Relaxed crystal structures

Li2Ti2O5 (Ccc2), relaxed in r2SCAN:
{"group": "Ccc2", "cell": {"a": 6.103, "b": 15.633, "c": 5.192}, "sites": [["Li", "8d", 0.1492, 0.0544, 0], ["Ti", "8d", 0.1583, 0.3584, 0.4968], ["O", "4c", 0.25, 0.25, 0.4274], ["O", "8d", 0.1144, 0.3767, 0.8451], ["O", "8d", 0.1552, 0.0667, 0.3806]]}

TiGeO4 (I-4m2), relaxed in r2SCAN:
{"group": "I-4m2", "cell": {"a": 3.702, "c": 9.611}, "sites": [["Ti", "2a", 0, 0, 0], ["Ge", "2c", 0, 0.5, 0.25], ["O", "4e", 0, 0, 0.2089], ["O", "4f", 0, 0.5, 0.0539]]}

TiSiO4 (I-4), relaxed in r2SCAN:
{"group": "I-4", "cell": {"a": 5.507, "c": 7.874}, "sites": [["Ti", "2a", 0, 0, 0], ["Si", "2c", 0, 0.5, 0.25], ["O", "8g", 0.044, 0.2637, 0.1316]]}

Be2TiO4 (I-42d), relaxed in r2SCAN:
{"group": "I-42d", "cell": {"a": 6.497, "c": 5.727}, "sites": [["Ti", "4b", 0, 0, 0.5], ["Be", "8d", 0.1042, 0.25, 0.125], ["O", "16e", 0.2464, 0.4593, 0.1377]]}

Be2TiO4 (Fdd2), relaxed in r2SCAN:
{"group": "Fdd2", "cell": {"a": 9.208, "b": 9.123, "c": 5.587}, "sites": [["Ti", "8a", 0, 0, 0.054], ["Be", "16b", 0.6624, 0.0574, 0.1184], ["O", "16b", 0.832, 0.1245, 0.118], ["O", "16b", 0.0865, 0.1299, 0.8523]]}

Be2TiO4 (P21212), relaxed in r2SCAN:
{"group": "P2_12_12", "cell": {"a": 4.541, "b": 4.921, "c": 5.489}, "sites": [["Be", "4c", 0.112, 0.3025, 0.1024], ["Ti", "2a", 0, 0, 0.5872], ["O", "4c", 0.2234, 0.1986, 0.3686], ["O", "4c", 0.2402, 0.6236, 0.1081]]}

TiGeO4 (P21212), relaxed in r2SCAN:
{"group": "P2_12_12", "cell": {"a": 4.441, "b": 4.817, "c": 5.426}, "sites": [["Ti", "2a", 0, 0, 0.5793], ["Ge", "2b", 0, 0.5, 0.9196], ["O", "4c", 0.278, 0.1663, 0.3563], ["O", "4c", 0.2629, 0.675, 0.1335]]}

Mg2TiO4 (R3m), relaxed in r2SCAN:
{"group": "R3m", "cell": {"a": 5.94, "c": 14.688}, "sites": [["Ti", "3a", 0, 0, 0.985], ["Ti", "3a", 0, 0, 0.3687], ["Mg", "3a", 0, 0, 0.629], ["Mg", "9b", 0.4964, 0.5036, 0.4942], ["O", "3a", 0, 0, 0.2446], ["O", "3a", 0, 0, 0.7581], ["O", "9b", 0.1626, 0.8374, 0.0783], ["O", "9b", 0.8485, 0.1515, 0.9176]]}
